Relaxed structures from a DFT study of N at the coincidence interface of Ru(0001) with two sheets of graphene

They can include metastable forms and reference structures, such as a clean host or a free molecule. Learned potentials proposed many of the starting structures, and made any amorphous part.

A periodic cell (C64NRu91), relaxed in r2SCAN+rVV10 with the first 45 atoms held:
156
Lattice="9.4387 2.3355 0 -6.7419 7.0064 0 -5.3935 1.557 21.6788" pbc="T T T"
C 0.652 2.34 15.32
C -6.762 7.011 15.32
C -4.403 7.597 15.32
C -5.752 7.985 15.275
C -1.706 1.754 15.358
C -3.054 2.145 15.386
C -0.696 2.728 15.373
C 3.01 2.925 15.358
C 1.661 3.314 15.373
C -3.391 3.509 15.397
C 5.372 3.507 15.397
C -4.739 3.899 15.386
C 4.023 3.898 15.386
C -5.076 5.262 15.358
C 3.686 5.261 15.397
C -6.424 5.65 15.373
C -4.065 6.236 15.373
C -8.11 7.398 15.373
C -3.393 8.57 15.373
C -1.033 4.089 15.487
C -2.381 4.481 15.474
C 1.326 4.673 15.488
C 2.339 5.649 15.474
C -2.72 5.847 15.488
C 2.005 7.013 15.487
C -2.046 8.182 15.487
C 0.319 8.764 15.488
C -1.033 9.153 15.474
C -0.021 5.062 15.56
C -0.358 6.428 15.624
C -1.71 6.819 15.56
C 0.657 7.403 15.56
Ru -3.054 1.765 18.671
Ru -7.096 4.091 18.667
Ru -4.411 4.089 18.671
Ru -1.71 4.089 18.667
Ru 1.001 4.087 18.668
Ru 3.694 4.088 18.671
Ru -8.449 6.44 18.668
Ru -5.756 6.429 18.675
Ru -3.065 6.421 18.668
Ru -0.358 6.428 18.653
Ru -7.097 8.766 18.675
Ru -4.402 8.759 18.675
Ru -1.707 8.768 18.667
Ru -0.359 0.202 1.148
Ru 3.689 2.54 1.147
Ru 6.384 2.54 1.147
Ru -3.054 4.874 1.145
Ru 2.342 4.873 1.145
Ru 5.038 4.872 1.148
Ru -1.705 7.21 1.15
Ru 3.689 7.208 1.146
Ru -1.706 2.539 1.158
Ru 0.99 2.541 1.16
Ru -0.358 4.872 1.159
Ru -4.401 7.211 1.154
Ru 0.99 7.208 1.152
Ru 0.993 0.982 3.279
Ru -3.053 3.317 3.277
Ru -0.357 3.317 3.277
Ru 2.343 3.316 3.282
Ru 5.039 3.316 3.276
Ru 7.731 3.316 3.281
Ru -4.402 5.656 3.272
Ru -1.705 5.656 3.281
Ru 0.992 5.653 3.277
Ru 3.693 5.652 3.27
Ru -3.052 7.992 3.276
Ru -0.359 7.988 3.275
Ru 2.339 7.986 3.271
Ru -1.716 2.532 5.403
Ru 1.004 2.535 5.404
Ru 3.697 2.541 5.411
Ru 6.383 2.532 5.41
Ru -3.057 4.875 5.377
Ru -0.359 4.888 5.404
Ru 2.344 4.878 5.376
Ru 5.04 4.872 5.409
Ru -7.098 7.207 5.375
Ru -4.399 7.214 5.409
Ru -1.709 7.217 5.411
Ru 0.987 7.211 5.407
Ru 3.689 7.209 5.393
Ru -1.7 0.959 7.525
Ru -3.062 3.329 7.523
Ru -0.357 3.316 7.491
Ru 2.361 3.336 7.525
Ru 5.049 3.327 7.544
Ru -4.405 5.66 7.509
Ru -1.73 5.665 7.528
Ru 1.009 5.655 7.522
Ru 3.698 5.651 7.514
Ru -5.756 7.973 7.518
Ru -3.066 7.994 7.544
Ru -0.358 7.974 7.546
Ru 2.337 7.981 7.509
Ru -1.789 2.484 9.542
Ru 1.088 2.488 9.537
Ru -5.751 4.869 9.535
Ru -0.36 4.984 9.532
Ru 3.679 2.538 9.6
Ru -3.092 4.919 9.577
Ru 2.395 4.886 9.573
Ru 5.055 4.888 9.646
Ru -7.121 7.148 9.572
Ru -4.433 7.216 9.639
Ru -1.698 7.2 9.615
Ru 0.992 7.19 9.622
Ru -0.347 9.555 9.593
N -0.348 3.33 10.381
C -5.722 4.85 11.748
C 4.727 3.103 11.832
C -6.056 6.236 11.847
C -2.68 7.768 11.838
C -4.351 4.454 11.87
C 4.389 4.47 11.865
C -3.326 5.408 11.943
C 2.69 6.205 11.936
C -7.395 6.642 11.919
C -3.695 6.794 11.85
C -5.043 7.218 11.934
C -1.333 7.35 11.902
C 1.028 7.961 11.884
C -0.32 8.354 11.855
C -3.049 9.151 11.859
C -0.636 9.733 11.855
C -4.011 3.089 11.972
C 3.008 4.846 11.991
C 1.341 6.592 12.057
C -2.328 1.359 12.204
C 2.355 2.53 12.219
C -2.671 2.711 12.307
C 2.02 3.887 12.344
C -1.001 6.004 12.284
C -7.727 7.978 12.294
C -5.387 8.565 12.284
C -2.009 5.034 12.35
C 0.345 5.629 12.393
C 0.018 1.923 12.536
C -1.688 3.684 12.575
C 0.693 4.279 12.602
C -0.326 3.294 12.675
Ru -4.402 2.538 20.712
Ru -1.707 2.538 20.705
Ru -5.753 4.87 20.701
Ru -3.056 4.869 20.706
Ru -0.358 4.874 20.698
Ru 2.34 4.873 20.706
Ru -9.798 7.21 20.704
Ru -7.1 7.207 20.706
Ru -4.404 7.205 20.705
Ru -1.703 7.206 20.698
Ru 0.99 7.206 20.7
Ru -5.749 9.544 20.704
Ru -3.052 9.541 20.705

A periodic cell (C64NRu91), relaxed in r2SCAN+rVV10 with the first 45 atoms held:
156
Lattice="9.4387 2.3355 0 -6.7419 7.0064 0 -5.3935 1.557 21.6788" pbc="T T T"
C 0.652 2.34 15.32
C -6.762 7.011 15.32
C -4.403 7.597 15.32
C -5.752 7.985 15.275
C -1.706 1.754 15.358
C -3.054 2.145 15.386
C -0.696 2.728 15.373
C 3.01 2.925 15.358
C 1.661 3.314 15.373
C -3.391 3.509 15.397
C 5.372 3.507 15.397
C -4.739 3.899 15.386
C 4.023 3.898 15.386
C -5.076 5.262 15.358
C 3.686 5.261 15.397
C -6.424 5.65 15.373
C -4.065 6.236 15.373
C -8.11 7.398 15.373
C -3.393 8.57 15.373
C -1.033 4.089 15.487
C -2.381 4.481 15.474
C 1.326 4.673 15.488
C 2.339 5.649 15.474
C -2.72 5.847 15.488
C 2.005 7.013 15.487
C -2.046 8.182 15.487
C 0.319 8.764 15.488
C -1.033 9.153 15.474
C -0.021 5.062 15.56
C -0.358 6.428 15.624
C -1.71 6.819 15.56
C 0.657 7.403 15.56
Ru -3.054 1.765 18.671
Ru -7.096 4.091 18.667
Ru -4.411 4.089 18.671
Ru -1.71 4.089 18.667
Ru 1.001 4.087 18.668
Ru 3.694 4.088 18.671
Ru -8.449 6.44 18.668
Ru -5.756 6.429 18.675
Ru -3.065 6.421 18.668
Ru -0.358 6.428 18.653
Ru -7.097 8.766 18.675
Ru -4.402 8.759 18.675
Ru -1.707 8.768 18.667
Ru -0.367 0.21 1.158
Ru -1.713 2.546 1.155
Ru 0.982 2.548 1.158
Ru 3.679 2.55 1.155
Ru 6.375 2.547 1.153
Ru -3.062 4.88 1.151
Ru -0.365 4.881 1.158
Ru 2.332 4.88 1.155
Ru 5.029 4.881 1.152
Ru -4.411 7.217 1.154
Ru -1.714 7.218 1.156
Ru 0.982 7.214 1.156
Ru 3.68 7.215 1.151
Ru 0.977 0.996 3.282
Ru -3.063 3.327 3.279
Ru -0.366 3.331 3.287
Ru 2.323 3.332 3.286
Ru 5.024 3.328 3.284
Ru 7.718 3.331 3.286
Ru -4.415 5.665 3.277
Ru -1.717 5.665 3.28
Ru 0.979 5.66 3.286
Ru 3.676 5.662 3.28
Ru -3.067 8.006 3.279
Ru -0.367 8.001 3.284
Ru 2.324 7.998 3.279
Ru -1.723 2.552 5.42
Ru 0.974 2.556 5.422
Ru 3.673 2.559 5.418
Ru 6.367 2.556 5.416
Ru -3.075 4.879 5.391
Ru -0.375 4.89 5.423
Ru 2.322 4.891 5.422
Ru 5.031 4.886 5.402
Ru -7.126 7.221 5.402
Ru -4.409 7.229 5.391
Ru -1.723 7.239 5.398
Ru 0.971 7.227 5.418
Ru 3.663 7.234 5.389
Ru -1.715 1.001 7.539
Ru -3.067 3.339 7.538
Ru 5.009 3.349 7.537
Ru -4.424 5.673 7.503
Ru -1.753 5.691 7.495
Ru 3.695 5.685 7.497
Ru -5.776 7.983 7.501
Ru -3.077 8.018 7.53
Ru -0.384 7.998 7.539
Ru 2.313 8.005 7.532
Ru -0.377 3.333 7.558
Ru 2.319 3.341 7.559
Ru 0.966 5.674 7.559
Ru -0.38 9.564 9.55
Ru 0.963 2.405 9.623
Ru -1.762 2.548 9.61
Ru 3.696 2.545 9.604
Ru -5.767 4.889 9.563
Ru -3.077 4.913 9.581
Ru 5.022 4.886 9.615
Ru -0.526 4.987 9.604
Ru 2.451 4.983 9.608
Ru -7.145 7.217 9.617
Ru -4.435 7.238 9.561
Ru -1.737 7.259 9.591
Ru 0.962 7.261 9.596
N 0.957 4.137 10.311
C -3.741 3.005 11.844
C -4.074 4.372 11.809
C -5.455 4.748 11.823
C -5.766 6.128 11.798
C -3.391 6.708 11.83
C -4.744 7.129 11.806
C -0.367 9.621 11.792
C -2.04 1.272 11.881
C -2.355 2.635 11.929
C 5.01 3.014 11.882
C 4.665 4.384 11.948
C -3.035 5.328 11.864
C -7.117 6.517 11.863
C -2.376 7.676 11.899
C -2.75 9.063 11.938
C 1.307 7.849 12.022
C -7.428 7.893 11.962
C -0.029 8.249 12.002
C -1.038 7.275 12.106
C -5.085 8.487 12.144
C -1.699 4.947 12.236
C 2.983 6.117 12.189
C 0.314 1.862 12.25
C 2.663 2.445 12.272
C -1.364 3.59 12.309
C 3.323 4.763 12.272
C 1.644 6.507 12.346
C -0.702 5.924 12.387
C -0.037 3.198 12.544
C 2.339 3.788 12.529
C 0.642 5.55 12.596
C 0.981 4.176 12.657
Ru -4.408 2.54 20.713
Ru -1.711 2.543 20.708
Ru -5.757 4.874 20.706
Ru -3.06 4.874 20.704
Ru -0.361 4.877 20.702
Ru 2.336 4.875 20.708
Ru -9.801 7.212 20.705
Ru -7.105 7.212 20.707
Ru -4.406 7.208 20.704
Ru -1.708 7.209 20.701
Ru 0.985 7.21 20.701
Ru -5.753 9.548 20.709
Ru -3.056 9.546 20.708

A slab (C64NRu91), relaxed in r2SCAN+rVV10 with the first 45 atoms held:
156
Lattice="9.4387 2.3355 0 -6.7419 7.0064 0 0 0 32.23" pbc="T T F"
C 0.99 0.979 9.718
C 2.339 0.591 9.763
C 3.349 1.564 9.815
C 0.652 2.34 9.763
C 9.419 2.34 9.763
C -0.696 2.728 9.815
C 8.071 2.727 9.815
C 3.01 2.925 9.8
C 1.661 3.314 9.815
C 5.372 3.507 9.839
C 4.023 3.898 9.829
C 7.733 4.089 9.8
C 6.385 4.48 9.829
C 3.686 5.261 9.839
C 6.048 5.844 9.839
C -4.065 6.236 9.815
C 4.7 6.234 9.829
C 4.363 7.597 9.8
C 3.015 7.985 9.815
C 4.696 1.176 9.93
C 7.061 1.758 9.931
C 5.709 2.147 9.916
C -1.033 4.089 9.93
C -2.381 4.481 9.916
C 1.326 4.673 9.931
C 2.339 5.649 9.916
C -2.72 5.847 9.931
C 2.005 7.013 9.93
C -0.021 5.062 10.002
C -1.71 6.819 10.002
C 0.657 7.403 10.002
C -0.358 6.428 10.066
Ru -0.355 1.76 13.117
Ru 2.34 1.753 13.117
Ru 5.035 1.762 13.11
Ru -1.71 4.089 13.11
Ru 1.001 4.087 13.111
Ru 3.694 4.088 13.114
Ru 6.385 4.1 13.114
Ru -5.756 6.429 13.117
Ru -3.065 6.421 13.111
Ru -0.358 6.428 13.096
Ru 2.343 6.426 13.11
Ru 5.028 6.424 13.114
Ru 0.99 8.775 13.111
C -0.428 1.279 6.481
C 1.932 1.862 6.48
C 0.584 2.252 6.481
C 4.291 2.446 6.502
C 2.943 2.835 6.492
C -2.113 3.03 6.5
C 6.651 3.03 6.503
C 5.303 3.419 6.503
C 0.246 3.614 6.501
C -1.102 4.003 6.51
C 7.663 4.003 6.492
C 2.606 4.198 6.502
C 1.258 4.587 6.512
C -3.799 4.782 6.5
C 4.966 4.782 6.5
C 3.617 5.171 6.503
C -1.439 5.365 6.524
C -2.788 5.755 6.511
C 5.977 5.755 6.501
C 0.921 5.949 6.527
C -0.428 6.338 6.533
C -5.484 6.533 6.481
C 3.28 6.533 6.503
C 1.932 6.923 6.515
C -3.125 7.117 6.502
C -4.473 7.506 6.481
C 4.291 7.506 6.492
C -0.765 7.701 6.527
C -2.113 8.09 6.513
C 1.595 8.285 6.506
C 0.247 8.674 6.516
C 2.606 9.258 6.484
Ru -4.402 7.203 15.146
Ru -1.708 2.538 15.159
Ru 0.994 2.535 15.157
Ru 3.689 2.534 15.159
Ru 6.385 2.537 15.157
Ru 9.08 2.534 15.156
Ru -3.055 4.87 15.157
Ru -0.358 4.872 15.151
Ru 2.341 4.87 15.156
Ru 5.036 4.869 15.163
Ru -1.706 7.204 15.152
Ru 0.989 7.206 15.151
Ru 3.686 7.205 15.16
Ru -0.359 1.756 17.283
Ru 2.339 1.754 17.296
Ru 5.036 1.754 17.282
Ru -1.705 4.095 17.289
Ru 0.99 4.092 17.286
Ru 3.684 4.091 17.292
Ru 6.384 4.091 17.29
Ru -5.752 6.427 17.296
Ru -3.055 6.428 17.295
Ru -0.36 6.426 17.283
Ru 2.336 6.428 17.286
Ru 5.035 6.427 17.285
Ru 0.99 8.76 17.288
Ru -1.707 2.536 19.419
Ru 0.989 2.535 19.426
Ru 3.687 2.534 19.427
Ru 6.385 2.533 19.419
Ru 9.079 2.534 19.426
Ru -3.055 4.869 19.427
Ru -0.357 4.871 19.422
Ru 2.336 4.869 19.422
Ru 5.034 4.868 19.42
Ru -4.404 7.204 19.414
Ru -1.705 7.204 19.426
Ru 0.99 7.203 19.422
Ru 3.685 7.203 19.427
Ru -0.357 1.756 21.543
Ru 5.034 1.755 21.543
Ru 5.034 6.428 21.543
Ru 2.337 1.758 21.562
Ru -1.709 4.094 21.561
Ru 0.988 4.089 21.564
Ru 3.685 4.089 21.561
Ru 6.384 4.092 21.551
Ru -5.754 6.425 21.562
Ru -3.052 6.426 21.561
Ru -0.36 6.43 21.563
Ru 2.341 6.426 21.564
Ru 0.993 8.763 21.561
Ru -4.402 7.205 23.639
Ru -1.712 2.539 23.683
Ru 0.991 2.53 23.707
Ru 3.683 2.535 23.701
Ru 6.391 2.537 23.683
Ru 9.083 2.531 23.701
Ru -3.053 4.874 23.701
Ru -0.356 4.874 23.687
Ru 2.334 4.87 23.687
Ru 5.035 4.863 23.683
Ru -1.711 7.207 23.707
Ru 0.993 7.202 23.687
Ru 3.69 7.209 23.707
Ru -0.425 1.788 25.726
Ru 5.096 1.799 25.726
Ru -1.703 4.107 25.739
Ru 0.986 4.074 25.742
Ru 3.674 4.089 25.738
Ru 6.383 4.093 25.733
Ru -0.372 6.439 25.742
Ru 2.356 6.435 25.742
Ru 5.041 6.355 25.725
Ru 1 8.754 25.74
Ru 2.337 1.84 25.799
Ru -5.825 6.385 25.799
Ru -2.981 6.388 25.8
N -4.404 7.206 26.778

A slab (C64NRu91), relaxed in r2SCAN+rVV10 with the first 45 atoms held:
156
Lattice="9.4387 2.3355 0 -6.7419 7.0064 0 0 0 32.23" pbc="T T F"
C 0.99 0.979 9.718
C 2.339 0.591 9.763
C 3.349 1.564 9.815
C 0.652 2.34 9.763
C 9.419 2.34 9.763
C -0.696 2.728 9.815
C 8.071 2.727 9.815
C 3.01 2.925 9.8
C 1.661 3.314 9.815
C 5.372 3.507 9.839
C 4.023 3.898 9.829
C 7.733 4.089 9.8
C 6.385 4.48 9.829
C 3.686 5.261 9.839
C 6.048 5.844 9.839
C -4.065 6.236 9.815
C 4.7 6.234 9.829
C 4.363 7.597 9.8
C 3.015 7.985 9.815
C 4.696 1.176 9.93
C 7.061 1.758 9.931
C 5.709 2.147 9.916
C -1.033 4.089 9.93
C -2.381 4.481 9.916
C 1.326 4.673 9.931
C 2.339 5.649 9.916
C -2.72 5.847 9.931
C 2.005 7.013 9.93
C -0.021 5.062 10.002
C -1.71 6.819 10.002
C 0.657 7.403 10.002
C -0.358 6.428 10.066
Ru -0.355 1.76 13.117
Ru 2.34 1.753 13.117
Ru 5.035 1.762 13.11
Ru -1.71 4.089 13.11
Ru 1.001 4.087 13.111
Ru 3.694 4.088 13.114
Ru 6.385 4.1 13.114
Ru -5.756 6.429 13.117
Ru -3.065 6.421 13.111
Ru -0.358 6.428 13.096
Ru 2.343 6.426 13.11
Ru 5.028 6.424 13.114
Ru 0.99 8.775 13.111
C -0.358 1.32 6.471
C 2.001 1.903 6.471
C 0.653 2.292 6.472
C 4.361 2.487 6.492
C 3.013 2.876 6.482
C -2.044 3.071 6.49
C 6.721 3.071 6.492
C 5.372 3.46 6.492
C 0.316 3.655 6.491
C -1.033 4.044 6.5
C 7.732 4.044 6.482
C 2.675 4.239 6.49
C 1.327 4.628 6.501
C -3.729 4.823 6.49
C 5.035 4.823 6.489
C 3.687 5.212 6.492
C -1.37 5.407 6.513
C -2.718 5.796 6.501
C 6.046 5.796 6.491
C 0.99 5.99 6.514
C -0.358 6.379 6.521
C -5.415 6.574 6.471
C 3.35 6.574 6.491
C 2.001 6.963 6.502
C -3.055 7.158 6.493
C -4.404 7.547 6.473
C 4.361 7.547 6.482
C -0.696 7.742 6.515
C -2.044 8.131 6.502
C 1.664 8.326 6.493
C 0.316 8.715 6.503
C 2.675 9.299 6.473
Ru -0.357 4.872 15.15
Ru -1.706 2.537 15.159
Ru 0.993 2.536 15.156
Ru 3.691 2.535 15.155
Ru 6.383 2.536 15.153
Ru 9.079 2.535 15.157
Ru -3.056 4.868 15.157
Ru 2.341 4.87 15.157
Ru 5.036 4.869 15.159
Ru -4.403 7.204 15.156
Ru -1.705 7.205 15.151
Ru 0.989 7.206 15.152
Ru 3.686 7.204 15.159
Ru -0.358 1.756 17.288
Ru 2.339 1.756 17.289
Ru 5.035 1.755 17.288
Ru -1.707 4.092 17.284
Ru 0.991 4.092 17.284
Ru 3.687 4.091 17.291
Ru 6.384 4.09 17.291
Ru -5.753 6.427 17.291
Ru -3.055 6.427 17.286
Ru -0.359 6.428 17.281
Ru 2.337 6.427 17.287
Ru 5.035 6.427 17.291
Ru 0.989 8.761 17.288
Ru -1.71 2.532 19.419
Ru 0.991 2.533 19.423
Ru 3.691 2.536 19.425
Ru 6.38 2.535 19.425
Ru 9.079 2.533 19.424
Ru -3.056 4.868 19.423
Ru -0.359 4.87 19.416
Ru 2.341 4.867 19.419
Ru 5.035 4.865 19.426
Ru -4.404 7.206 19.425
Ru -1.707 7.207 19.419
Ru 0.989 7.206 19.423
Ru 3.687 7.203 19.425
Ru -0.357 1.756 21.548
Ru -1.708 4.095 21.547
Ru 0.988 4.089 21.546
Ru -3.056 6.426 21.549
Ru -0.355 6.426 21.547
Ru 2.338 6.429 21.549
Ru 2.342 1.759 21.562
Ru 5.034 1.758 21.576
Ru 3.689 4.09 21.576
Ru 6.382 4.09 21.576
Ru -5.753 6.427 21.557
Ru 5.035 6.423 21.563
Ru 0.986 8.765 21.562
Ru -1.699 2.543 23.668
Ru 0.989 2.535 23.683
Ru 3.69 2.536 23.699
Ru 6.381 2.536 23.698
Ru 9.082 2.539 23.681
Ru -3.054 4.872 23.683
Ru -0.358 4.87 23.684
Ru 2.328 4.871 23.669
Ru 5.036 4.867 23.698
Ru -4.4 7.202 23.68
Ru -1.702 7.196 23.669
Ru 0.991 7.204 23.682
Ru 3.682 7.204 23.681
Ru 2.287 1.725 25.733
Ru -0.367 1.759 25.723
Ru -1.734 4.085 25.725
Ru 1.008 4.074 25.725
Ru -5.752 6.428 25.727
Ru -3.048 6.434 25.721
Ru 2.339 6.419 25.722
Ru -0.352 6.454 25.725
Ru 5.033 6.487 25.733
Ru 1.043 8.736 25.733
Ru 5.039 1.655 25.85
Ru 3.595 4.139 25.85
Ru 6.471 4.148 25.849
N 5.035 3.315 26.793

A slab (C64NRu91), relaxed in r2SCAN+rVV10 with the first 45 atoms held:
156
Lattice="9.4387 2.3355 0 -6.7419 7.0064 0 0 0 32.23" pbc="T T F"
C 0.99 0.979 9.718
C 2.339 0.591 9.763
C 3.349 1.564 9.815
C 0.652 2.34 9.763
C 9.419 2.34 9.763
C -0.696 2.728 9.815
C 8.071 2.727 9.815
C 3.01 2.925 9.8
C 1.661 3.314 9.815
C 5.372 3.507 9.839
C 4.023 3.898 9.829
C 7.733 4.089 9.8
C 6.385 4.48 9.829
C 3.686 5.261 9.839
C 6.048 5.844 9.839
C -4.065 6.236 9.815
C 4.7 6.234 9.829
C 4.363 7.597 9.8
C 3.015 7.985 9.815
C 4.696 1.176 9.93
C 7.061 1.758 9.931
C 5.709 2.147 9.916
C -1.033 4.089 9.93
C -2.381 4.481 9.916
C 1.326 4.673 9.931
C 2.339 5.649 9.916
C -2.72 5.847 9.931
C 2.005 7.013 9.93
C -0.021 5.062 10.002
C -1.71 6.819 10.002
C 0.657 7.403 10.002
C -0.358 6.428 10.066
Ru -0.355 1.76 13.117
Ru 2.34 1.753 13.117
Ru 5.035 1.762 13.11
Ru -1.71 4.089 13.11
Ru 1.001 4.087 13.111
Ru 3.694 4.088 13.114
Ru 6.385 4.1 13.114
Ru -5.756 6.429 13.117
Ru -3.065 6.421 13.111
Ru -0.358 6.428 13.096
Ru 2.343 6.426 13.11
Ru 5.028 6.424 13.114
Ru 0.99 8.775 13.111
N 2.188 1.331 4.817
C 1.993 2.083 6.024
C -4.375 7.584 6.024
C -0.01 0.057 6.413
C 4.707 1.224 6.442
C -0.351 1.435 6.413
C 0.636 2.415 6.379
C 4.366 2.602 6.431
C 3.036 3.009 6.387
C -5.421 6.657 6.376
C -3.022 7.251 6.399
C -1.696 1.819 6.531
C 6.729 3.178 6.541
C 5.378 3.569 6.539
C -5.076 5.319 6.549
C 1.676 8.432 6.541
C 7.066 1.817 6.552
C -2.034 3.179 6.595
C -3.385 3.574 6.605
C 0.319 3.76 6.564
C -1.027 4.151 6.634
C 2.69 4.347 6.559
C 1.335 4.738 6.587
C -3.72 4.927 6.576
C 5.043 4.931 6.59
C 3.699 5.321 6.618
C -1.358 5.515 6.647
C -2.704 5.906 6.572
C 1 6.092 6.629
C -0.351 6.487 6.627
C 3.355 6.681 6.617
C 2.011 7.071 6.603
C -0.689 7.847 6.564
Ru -0.357 4.872 15.15
Ru -1.705 7.205 15.15
Ru 0.989 7.205 15.15
Ru -1.706 2.537 15.157
Ru 0.993 2.536 15.155
Ru 3.69 2.534 15.157
Ru 6.384 2.536 15.156
Ru 9.079 2.535 15.155
Ru -3.055 4.869 15.156
Ru 2.341 4.87 15.156
Ru 5.036 4.87 15.162
Ru -4.402 7.204 15.155
Ru 3.686 7.204 15.157
Ru -0.358 1.757 17.288
Ru 2.339 1.756 17.288
Ru 5.036 1.754 17.287
Ru -1.706 4.093 17.287
Ru 0.989 4.093 17.286
Ru 3.686 4.091 17.29
Ru 6.384 4.091 17.29
Ru -5.752 6.427 17.288
Ru -3.054 6.427 17.287
Ru -0.358 6.427 17.284
Ru 2.336 6.427 17.287
Ru 5.035 6.428 17.29
Ru 0.989 8.761 17.287
Ru -1.707 2.534 19.422
Ru 0.99 2.534 19.421
Ru 3.687 2.533 19.422
Ru 6.384 2.533 19.422
Ru 9.08 2.534 19.421
Ru -3.055 4.869 19.422
Ru -0.358 4.869 19.422
Ru 2.338 4.869 19.422
Ru 5.035 4.869 19.422
Ru -4.403 7.204 19.421
Ru -1.706 7.204 19.422
Ru 0.99 7.204 19.422
Ru 3.686 7.204 19.422
Ru -0.358 1.756 21.558
Ru 2.338 1.756 21.558
Ru 5.035 1.756 21.558
Ru -1.706 4.092 21.558
Ru 0.99 4.092 21.558
Ru 3.687 4.091 21.558
Ru 6.384 4.092 21.558
Ru -5.752 6.427 21.558
Ru -3.055 6.427 21.558
Ru -0.358 6.427 21.558
Ru 2.338 6.427 21.558
Ru 5.035 6.427 21.558
Ru 0.99 8.763 21.558
Ru -1.706 2.535 23.689
Ru 0.991 2.535 23.689
Ru 3.688 2.535 23.689
Ru 6.385 2.535 23.689
Ru 9.081 2.535 23.689
Ru -3.054 4.87 23.689
Ru -0.357 4.87 23.689
Ru 2.339 4.87 23.689
Ru 5.036 4.87 23.689
Ru -4.402 7.206 23.689
Ru -1.706 7.206 23.689
Ru 0.991 7.206 23.689
Ru 3.688 7.206 23.689
Ru -0.358 1.758 25.733
Ru 2.339 1.758 25.733
Ru 5.036 1.758 25.733
Ru -1.706 4.093 25.733
Ru 0.991 4.093 25.733
Ru 3.687 4.093 25.733
Ru 6.384 4.093 25.733
Ru -5.751 6.428 25.733
Ru -3.055 6.428 25.733
Ru -0.358 6.428 25.733
Ru 2.339 6.428 25.733
Ru 5.036 6.428 25.733
Ru 0.991 8.764 25.733

A slab (C64Ru91), relaxed in r2SCAN+rVV10 with the first 45 atoms held:
155
Lattice="9.4387 2.3355 0 -6.7419 7.0064 0 0 0 32.23" pbc="T T F"
C 0.99 0.979 9.718
C 2.339 0.591 9.763
C 3.349 1.564 9.815
C 0.652 2.34 9.763
C 9.419 2.34 9.763
C -0.696 2.728 9.815
C 8.071 2.727 9.815
C 3.01 2.925 9.8
C 1.661 3.314 9.815
C 5.372 3.507 9.839
C 4.023 3.898 9.829
C 7.733 4.089 9.8
C 6.385 4.48 9.829
C 3.686 5.261 9.839
C 6.048 5.844 9.839
C -4.065 6.236 9.815
C 4.7 6.234 9.829
C 4.363 7.597 9.8
C 3.015 7.985 9.815
C 4.696 1.176 9.93
C 7.061 1.758 9.931
C 5.709 2.147 9.916
C -1.033 4.089 9.93
C -2.381 4.481 9.916
C 1.326 4.673 9.931
C 2.339 5.649 9.916
C -2.72 5.847 9.931
C 2.005 7.013 9.93
C -0.021 5.062 10.002
C -1.71 6.819 10.002
C 0.657 7.403 10.002
C -0.358 6.428 10.066
Ru -0.355 1.76 13.117
Ru 2.34 1.753 13.117
Ru 5.035 1.762 13.11
Ru -1.71 4.089 13.11
Ru 1.001 4.087 13.111
Ru 3.694 4.088 13.114
Ru 6.385 4.1 13.114
Ru -5.756 6.429 13.117
Ru -3.065 6.421 13.111
Ru -0.358 6.428 13.096
Ru 2.343 6.426 13.11
Ru 5.028 6.424 13.114
Ru 0.99 8.775 13.111
C -0.31 1.32 6.479
C 2.05 1.904 6.48
C 0.701 2.293 6.481
C 4.409 2.488 6.502
C 3.061 2.877 6.492
C -1.995 3.072 6.5
C 6.769 3.072 6.501
C 5.421 3.461 6.502
C 0.364 3.655 6.501
C -0.984 4.045 6.511
C 7.78 4.045 6.491
C 2.724 4.239 6.499
C 1.375 4.628 6.51
C -3.681 4.823 6.501
C 5.083 4.823 6.498
C 3.735 5.212 6.501
C -1.321 5.407 6.525
C -2.67 5.796 6.513
C 6.095 5.796 6.501
C 1.038 5.991 6.523
C -0.31 6.38 6.532
C -5.366 6.575 6.48
C 3.398 6.575 6.5
C 2.05 6.964 6.511
C -3.007 7.159 6.504
C -4.355 7.548 6.482
C 4.409 7.548 6.492
C -0.647 7.743 6.526
C -1.996 8.132 6.513
C 1.713 8.326 6.502
C 0.364 8.716 6.512
C 2.724 9.299 6.481
Ru -1.706 2.537 15.158
Ru 0.993 2.536 15.156
Ru 3.69 2.534 15.158
Ru 6.384 2.536 15.157
Ru 9.079 2.535 15.156
Ru -3.055 4.869 15.157
Ru -0.357 4.872 15.151
Ru 2.341 4.87 15.157
Ru 5.036 4.87 15.163
Ru -4.402 7.204 15.156
Ru -1.704 7.204 15.151
Ru 0.989 7.205 15.151
Ru 3.686 7.204 15.158
Ru -0.358 1.757 17.289
Ru 2.339 1.756 17.289
Ru 5.036 1.754 17.287
Ru -1.706 4.093 17.287
Ru 0.989 4.093 17.287
Ru 3.686 4.091 17.29
Ru 6.384 4.091 17.29
Ru -5.752 6.427 17.289
Ru -3.054 6.427 17.287
Ru -0.358 6.427 17.284
Ru 2.337 6.427 17.287
Ru 5.035 6.428 17.29
Ru 0.989 8.761 17.287
Ru -1.707 2.534 19.422
Ru 0.99 2.534 19.421
Ru 3.687 2.533 19.422
Ru 6.384 2.533 19.422
Ru 9.08 2.533 19.421
Ru -3.055 4.869 19.422
Ru -0.358 4.869 19.422
Ru 2.338 4.869 19.422
Ru 5.035 4.869 19.423
Ru -4.403 7.204 19.421
Ru -1.706 7.204 19.422
Ru 0.99 7.204 19.422
Ru 3.686 7.204 19.422
Ru -0.358 1.756 21.559
Ru 2.338 1.756 21.559
Ru 5.035 1.756 21.559
Ru -1.706 4.092 21.559
Ru 0.99 4.091 21.559
Ru 3.687 4.091 21.559
Ru 6.384 4.092 21.559
Ru -5.752 6.427 21.559
Ru -3.055 6.427 21.559
Ru -0.358 6.427 21.559
Ru 2.338 6.427 21.559
Ru 5.035 6.427 21.559
Ru 0.99 8.763 21.559
Ru -1.705 2.535 23.689
Ru 0.991 2.535 23.69
Ru 3.688 2.535 23.689
Ru 6.385 2.534 23.689
Ru 9.082 2.535 23.69
Ru -3.054 4.87 23.689
Ru -0.357 4.87 23.69
Ru 2.34 4.87 23.689
Ru 5.036 4.87 23.689
Ru -4.402 7.206 23.69
Ru -1.705 7.205 23.69
Ru 0.991 7.206 23.69
Ru 3.688 7.206 23.69
Ru -0.358 1.758 25.734
Ru 2.339 1.757 25.734
Ru 5.036 1.757 25.734
Ru -1.706 4.093 25.734
Ru 0.991 4.093 25.734
Ru 3.688 4.093 25.734
Ru 6.384 4.093 25.734
Ru -5.751 6.428 25.734
Ru -3.054 6.428 25.734
Ru -0.358 6.428 25.734
Ru 2.339 6.428 25.734
Ru 5.036 6.428 25.734
Ru 0.991 8.764 25.734
